Relaxed structures: amorphous Ge30As11Si10Te49

A learned potential made each cell by melting and quenching, and set its density. DFT then relaxed only the atoms.

A cell of the glass (As8Ge24Si8Te39), relaxed in r2SCAN-D3:
79
Lattice="13.5828 0 0 0 13.5828 0 0 0 13.5828" pbc="T T T"
Ge 9.995 7.786 0.031
Te 4.033 2.794 0.291
Te 4.629 8.947 0.343
Ge 4.827 5.515 0.436
Te 9.646 1.136 0.747
Te 10.272 5.237 1.155
Si 0.836 12.706 1.152
Ge 1.685 3.262 1.595
As 11.097 11.42 1.644
Ge 7.095 10.654 1.73
Te 1.437 6.04 1.759
Te 3.261 12.871 1.94
Ge 12.069 1.465 2.088
Ge 12.744 4.418 2.146
Te 7.697 8.025 2.109
Te 11.674 8.797 2.181
Ge 4.082 8.484 2.926
As 12.801 12.668 2.882
Si 8.852 0.53 3.101
Te 1.455 8.722 3.25
Te 4.855 5.959 3.418
Te 6.472 1.116 3.54
Te 9.194 11.602 3.494
Si 10.069 5.853 3.648
As 9.64 8.2 3.908
Te 2.42 2.676 4.038
As 5.328 10.18 4.325
Ge 3.389 11.739 4.297
Ge 2.32 5.372 4.435
As 8.201 4.734 4.543
Te 12.235 5.154 4.708
Te 10.379 1.316 4.901
Te 1.094 11.197 5.448
Te 12.016 9.295 5.996
Ge 6.825 0.406 6.085
Te 4.112 13.556 6.23
Ge 9.603 3.549 6.27
Te 7.827 6.653 6.296
Ge 1.26 8.647 6.286
Te 4.518 9.188 6.632
Ge 7.968 11.72 6.772
Te 6.931 2.811 7.301
Te 3.823 5.483 7.307
Ge 10.12 6.8 7.802
Ge 4.251 11.508 7.894
Te 10.087 12.794 8.002
Ge 11.017 10.363 8.134
Te 13.13 5.499 8.188
As 0.368 12.8 8.354
Ge 1.958 4.855 8.848
Te 9.05 8.957 8.987
Te 6.531 11.977 9.143
Si 2.203 11.566 9.216
Te 1.263 9.18 9.322
Si 12.964 10.906 9.382
Te 2.294 2.285 9.693
As 7.246 2.363 9.928
Te 9.552 5.173 10.013
Te 6.095 6.49 10.052
Te 11.42 1.941 10.155
Ge 5.365 0.684 10.255
Ge 12.122 4.441 10.406
Ge 0.054 0.543 10.652
Si 5.93 4.134 10.975
Te 2.343 5.761 11.422
Si 3.655 3.547 11.465
Te 2.838 12.316 11.58
Te 12.186 11.587 11.758
Ge 7.997 6.439 11.997
Te 12.532 7.689 12.009
Ge 5.876 10.795 12.065
Ge 8.835 13.17 12.073
Ge 13.383 5.143 12.54
Te 6.206 13.451 12.762
Te 8.539 10.585 12.902
Si 0.871 11.262 12.859
As 6.991 4.387 13.092
Te 1.345 8.818 13.129
Te 0.364 1.369 13.541

A cell of the glass (As10Ge24Si8Te40), relaxed in r2SCAN-D3:
82
Lattice="13.7437 0 0 0 13.7437 0 0 0 13.7437" pbc="T T T"
Ge 6.358 9.719 0.114
Ge 8.835 1.492 0.268
Ge 13.176 3.222 0.351
Ge 1.204 8.351 0.492
Te 8.123 12.822 0.999
Ge 13.687 6.285 1.246
Te 4.18 11.253 1.151
Te 4.756 2.808 1.369
Te 0.436 10.628 1.644
Te 10.978 2.429 1.728
Ge 7.284 2.758 1.808
As 0.987 4.102 2.059
As 7.912 5.075 2.097
Ge 5.685 13.325 2.34
As 11.979 0.105 2.364
Ge 5.403 5.672 2.442
Te 6.913 8.296 2.407
Te 2.839 7.549 2.551
Te 10.238 10.358 3.112
Te 12.119 7.097 3.153
Si 12.602 9.576 3.308
Ge 3.513 9.91 3.32
Te 1.916 0.056 3.486
Ge 9.79 13.012 3.528
Si 13.4 1.131 3.982
As 13.265 3.527 3.983
Te 7.564 1.642 4.184
Si 5.72 9.587 4.188
Te 9.274 5.151 4.344
Te 6.79 11.851 4.415
Te 5.257 5.057 5.213
Ge 2.231 10.427 5.418
Si 7.44 3.806 5.452
Te 13.388 10.276 5.592
Te 1.315 4.148 5.766
Te 9.069 8.719 5.857
Si 1.837 0.244 6.024
As 3.149 2.265 6.032
Te 13.128 0.555 6.423
Ge 5.529 8.732 6.443
Ge 5.399 13.074 6.536
Te 3.006 8.167 6.634
Te 9.75 12.982 6.889
As 2.826 12.116 7.104
Te 10.586 3.029 7.404
Te 7.41 7.262 7.563
Ge 8.697 10.641 7.629
Ge 7.543 0.568 7.654
As 7.984 3.138 7.741
Te 6.062 10.861 8.063
Si 3.238 2.805 8.341
Te 4.953 4.677 8.517
As 11.742 9.745 8.703
Ge 1.652 10.495 8.931
Te 13.087 11.945 9.45
Te 4.074 0.74 9.465
Te 11.098 6.376 9.539
Te 1.142 3.439 9.561
As 9.633 10.164 9.865
Te 11.263 1.973 10.008
Te 1.288 7.498 10.084
Ge 10.325 12.887 10.064
Si 12.609 8.222 10.307
Te 7.583 13.724 10.343
Ge 8.864 7.661 10.441
Te 8.064 4.349 11.112
Ge 5.371 4.239 11.214
Te 2.873 11.246 11.227
Ge 8.988 1.91 11.453
As 4.476 1.925 11.808
Si 2.277 2.929 11.811
Te 5.083 7.959 12.149
Ge 2.538 8.786 12.067
Ge 13.384 11.722 12.252
Te 12.435 9.078 12.656
Te 10.977 12.923 12.654
Te 12.442 5.383 12.777
Te 0.68 1.261 12.919
Te 2.456 5.201 12.975
Te 9.041 7.819 13.221
Ge 5.087 5.393 13.468
Ge 9.454 5.235 13.592

A cell of the glass (As8Ge24Si8Te39), relaxed in r2SCAN-D3:
79
Lattice="13.5828 0 0 0 13.5828 0 0 0 13.5828" pbc="T T T"
Te 12.568 5.78 0.082
Ge 12.89 3.167 0.152
As 4.965 4.302 0.268
Te 11.034 9.568 1.125
Te 9.073 3.99 1.326
Ge 0.286 11.986 1.427
Te 9.704 13.304 1.444
Te 0.997 9.48 1.537
Ge 7.043 12.284 1.63
Te 2.727 13.183 1.596
Ge 3.42 10.559 1.791
Te 5.839 0.944 2.399
As 12.669 2.081 2.37
Ge 10.204 2.023 2.637
Ge 11.596 11.745 2.556
Te 12.487 6.193 2.807
Ge 5.909 6.33 2.775
Te 2.387 3.911 2.986
Ge 9.92 5.333 3.367
Si 0.033 3.945 3.522
Te 8.55 7.574 3.616
Te 3.668 7.544 3.978
Te 7.001 10.9 4.039
Ge 4.204 13.167 3.975
Te 6.25 4.195 4.258
Ge 4.147 10.319 4.283
Te 1.397 10.959 4.882
Te 9.316 1.762 5.061
Te 11.709 11.206 5.204
Si 10.325 4.05 5.404
Te 3.014 1.324 5.71
Ge 12.69 3.823 5.733
Ge 9.016 11.183 5.723
Ge 7.815 7.036 6.125
Ge 5.477 5.738 6.255
Te 13.352 7.713 6.384
Ge 2.466 7.668 6.48
Te 13.316 1.515 6.729
Ge 2.344 12.473 6.774
Ge 5.525 1.202 7.111
Te 2.543 5.076 7.106
Te 9.795 5.67 7.197
Te 4.695 11.205 7.231
Si 0.025 5.385 7.279
Te 8.684 9.218 7.392
Te 8.487 13.066 7.714
Te 6.358 3.701 8.006
Ge 12.03 11.256 8.209
As 11.232 1.767 8.295
Ge 3.158 9.293 8.46
Te 0.842 12.246 8.902
Te 5.369 7.841 9.021
As 4.221 0.959 9.273
Ge 6.803 11.456 9.272
As 10.628 13.175 9.278
Te 12.691 5.178 9.679
Ge 4.717 3.248 10.022
Si 12.49 2.678 10.108
As 2.82 4.776 10.489
Si 5.765 13.282 10.538
Te 1.175 1.704 10.646
Te 12.158 9.393 10.55
Te 10.043 7.64 10.716
Si 4.147 6.726 10.871
Ge 7.802 9.254 10.893
Te 3.917 11.687 11.321
Te 7.887 5.052 11.528
Te 8.979 11.494 11.811
Si 6.094 3.287 11.986
Te 10.999 2.389 12.103
Te 7.169 1.021 12.21
Te 2.571 8.155 12.22
Ge 5.79 6.247 12.517
Si 11.305 10.811 12.491
Te 13.085 12.587 12.546
As 2.625 4.665 13.015
As 1.601 2.412 13.143
Ge 4.324 9.864 13.134
Te 6.624 8.553 13.53

A cell of the glass (As8Ge24Si8Te39), relaxed in r2SCAN-D3:
79
Lattice="13.5828 0 0 0 13.5828 0 0 0 13.5828" pbc="T T T"
Te 0.581 10.289 0.126
Te 10.47 13.395 0.337
Te 12.368 6.625 0.474
Te 2.405 0.81 0.559
Si 11.987 4.172 0.571
Te 6.824 0.447 0.843
Te 6.539 8.876 0.839
Ge 9.695 6.878 0.94
As 3.896 9.099 0.973
Te 9.62 3.711 1.456
Ge 2.29 4.53 1.927
Te 0.082 3.112 2.202
As 3.986 11.181 2.461
Te 4.272 3.141 3.013
Ge 4.34 7.742 3.045
Te 6.302 6.026 3.449
Te 10.887 10.772 3.403
As 7.273 10.196 3.465
Te 10.273 7.125 3.559
Te 1.611 11.332 3.591
Te 2.02 6.593 3.744
Ge 9.824 13.244 3.724
Si 4.996 9.782 4.105
Ge 7.952 7.907 4.246
As 6.082 0.311 4.517
Te 12.178 0.558 4.941
Te 12.706 4.439 5.243
Te 9.23 3.303 5.261
Si 3.849 3.671 5.456
Te 7.71 12.12 5.623
Ge 11.641 10.255 5.813
Si 2.777 11.832 5.766
As 3.35 5.967 5.93
Ge 4.073 0.275 6.044
Ge 7.221 1.894 6.005
As 2.243 2.057 5.954
Te 13.534 8.486 5.953
Te 4.268 9.927 6.513
Ge 11.363 2.575 6.735
As 5.861 3.805 6.701
Si 12.457 12.365 6.727
Te 7.874 7.669 6.846
Ge 12.975 6.183 7.106
Te 9.52 9.828 7.518
Ge 1.708 5.511 7.745
Te 1.215 12.332 7.679
Ge 7.451 0.598 8.211
Te 1.997 2.955 8.424
Te 4.859 0.113 8.532
Te 10.85 13.013 8.528
Te 11.187 5.938 8.966
Te 8.167 3.085 9.238
Ge 5.367 3.235 9.156
Te 5.347 5.979 9.361
Ge 10.802 8.419 9.496
Te 12.985 9.755 9.687
Ge 2.799 6.371 9.804
Te 7.08 9.53 10.425
Te 2.971 8.846 10.514
Te 7.985 13.062 10.668
Ge 11.584 11.845 10.916
Te 0.255 13.41 10.946
Si 9.145 8.4 11.234
Te 8.648 5.95 11.514
Te 1.722 4.806 11.606
Ge 7.922 1.903 11.656
Ge 5.476 2.37 11.76
Ge 0.599 8.37 11.772
Ge 6.092 6.833 11.876
Te 4.388 11.858 11.869
As 11.932 2.938 12.116
Ge 1.891 12.257 12.669
Ge 7.403 10.949 12.853
Si 4.728 0.46 13.136
Si 9.905 2.139 13.073
Ge 12.983 0.952 13.343
Te 9.982 9.622 13.294
Te 5.501 4.444 13.379
Ge 3.191 5.889 13.508

A cell of the glass (As10Ge24Si8Te39), relaxed in r2SCAN-D3:
81
Lattice="13.6773 0 0 0 13.6773 0 0 0 13.6773" pbc="T T T"
Ge 3.149 4.201 0.017
Ge 8.623 6.699 0.018
Ge 5.44 13.517 0.175
Te 11.159 11.791 0.561
Ge 1.971 7.86 0.708
Te 5.586 3.712 0.8
Ge 0.96 11.971 0.889
Te 6.477 11.253 1.111
Ge 0.832 1.557 1.344
Te 12.984 7.705 1.395
Te 2.876 13.633 1.836
Te 1.498 3.999 2.009
Te 11.213 4.509 2.024
As 8.728 5.295 2.084
Te 8.603 1.235 2.245
Te 3.769 7.407 2.536
Te 12.677 0.757 3.042
Te 9.212 9.496 3.048
Ge 3.657 10.128 2.995
Si 10.678 2.336 3.182
Te 1.021 10.874 3.47
Ge 8.884 7.035 3.832
Ge 13.145 8.761 3.9
Te 5.631 13.267 4.418
Si 8.021 0.397 4.576
As 6.55 3.889 4.784
Te 6.526 7.573 4.825
Te 1.26 6.978 4.85
As 4.235 3.07 5.377
Ge 13.197 4.642 5.421
As 4.307 9.534 5.365
Ge 8.183 10.395 5.379
Ge 11.187 9.147 5.633
Te 9.715 12.534 5.605
Te 10.446 2.713 5.707
Te 10.662 6.509 5.679
Si 5.926 11.168 5.778
Si 7.883 2.315 5.851
Te 0.914 2.337 6.007
As 3.829 5.31 6.466
Ge 6.37 5.605 6.657
Te 2.023 12.78 6.726
Si 0.803 7.602 7.305
Te 13.111 9.639 7.437
Ge 3.296 10.531 7.363
Ge 4.611 2.172 7.65
Te 8.961 9.246 7.656
Te 13.313 5.478 8.058
Te 7.162 1.69 8.216
Te 5.591 11.431 8.29
Ge 1.098 2.004 8.599
As 3.074 0.491 8.662
Te 2.8 8.218 8.701
Te 10.803 1.46 9.023
Te 3.902 4.46 8.983
As 13.147 0.19 9.058
Ge 8.568 11.406 9.357
As 8.841 5.753 9.713
Te 6.891 7.517 9.871
Ge 1.29 4.106 9.979
Te 11.136 11.112 10.185
Te 10.966 7.104 10.37
Ge 7.879 9.665 11.143
As 0.154 13.233 11.431
Ge 10.481 1.277 11.595
Te 0.266 9.454 11.556
Te 4.303 12.563 11.628
As 4.073 9.976 11.717
Te 2.771 2.262 11.929
Ge 6.361 3.19 11.902
Si 11.557 12.815 11.975
Te 7.878 0.9 12.127
Te 8.748 4.539 12.07
Te 12.257 3.227 12.218
Te 2.376 6.31 12.349
Ge 9.836 8.472 12.262
Si 0.398 1.585 12.632
Si 6.138 9.684 12.873
Ge 11.924 9.481 13.255
Ge 2.177 10.083 13.347
Te 6.028 7.177 13.45

A cell of the glass (As8Ge24Si8Te39), relaxed in r2SCAN-D3:
79
Lattice="13.5828 0 0 0 13.5828 0 0 0 13.5828" pbc="T T T"
Te 10.858 6.25 0.076
Ge 3.166 11.093 0.146
Te 13.373 9.895 0.755
Te 13.036 2.319 1.442
Te 5.17 3.368 1.689
Te 3.375 7.314 1.961
Si 0.167 4.684 2.055
Si 12.032 6.345 2.273
Te 9.737 10.862 2.25
As 6.366 13.022 2.793
As 13.108 8.428 2.918
Ge 2.391 1.827 3.029
Te 6.625 9.418 2.978
Te 8.131 5.001 3.104
Ge 4.416 5.286 3.538
Ge 6.066 1.806 3.608
Te 9.771 1.152 3.654
Te 13.521 0.926 3.757
Si 8.48 12.557 3.811
Ge 4.178 8.947 3.851
Si 11.272 9.619 3.875
Te 2.754 11.171 3.931
Te 1.824 4.386 4.019
Ge 10.393 5.917 4.038
Ge 8.047 2.875 4.656
Ge 4.889 12.419 4.675
Ge 9.918 8.099 5.146
Si 7.83 9.353 5.193
Te 12.06 11.575 5.224
Te 4.036 1.31 5.308
Te 11.596 4.047 5.361
As 8.411 11.561 6.006
Te 4.088 7.918 6.31
As 6.044 11.743 6.749
Si 6.117 9.317 6.767
Ge 8.359 3.716 7.088
Ge 11.643 0.717 7.222
As 0.629 0.87 7.259
Te 5.88 4.783 7.36
Te 1.106 9.665 7.398
Ge 12.169 10.322 7.491
Te 0.881 5.407 7.614
Te 10.802 8.081 7.602
Ge 11.755 5.171 7.788
Te 7.826 1.396 8.224
Ge 5.343 2.395 8.748
Ge 1.097 7.612 9.015
Te 7.102 8.97 9.027
As 0.972 12.691 9.026
Te 11.385 12.203 9.117
Te 11.456 2.73 9.156
Si 0.301 2.04 9.258
Te 3.705 13.206 9.33
Ge 6.442 6.351 9.626
Te 2.204 3.6 9.875
Te 3.51 7.204 9.969
Te 8.94 5.295 10.105
Ge 4.224 9.919 10.067
Te 12.832 7.716 10.906
As 0.278 0.466 11.026
Ge 9.276 1.118 11.113
Te 7.08 12.952 11.068
Ge 2.617 1.164 11.196
Te 1.76 10.707 11.448
Te 5.479 3.235 11.468
Ge 11.77 10.821 11.779
Ge 12.603 5.092 11.926
Te 9.39 9.523 12.037
Si 7.672 4.441 12.104
Te 5.43 9.846 12.584
Ge 1.286 8.307 12.711
Ge 4.527 7.254 12.918
Te 10.644 13.092 12.976
Ge 6.206 1.087 13.115
As 8.381 11.674 13.054
Te 9.026 2.704 13.335
Te 1.302 5.068 13.419
Te 3.485 0.251 13.523
Te 7.078 6.464 13.487
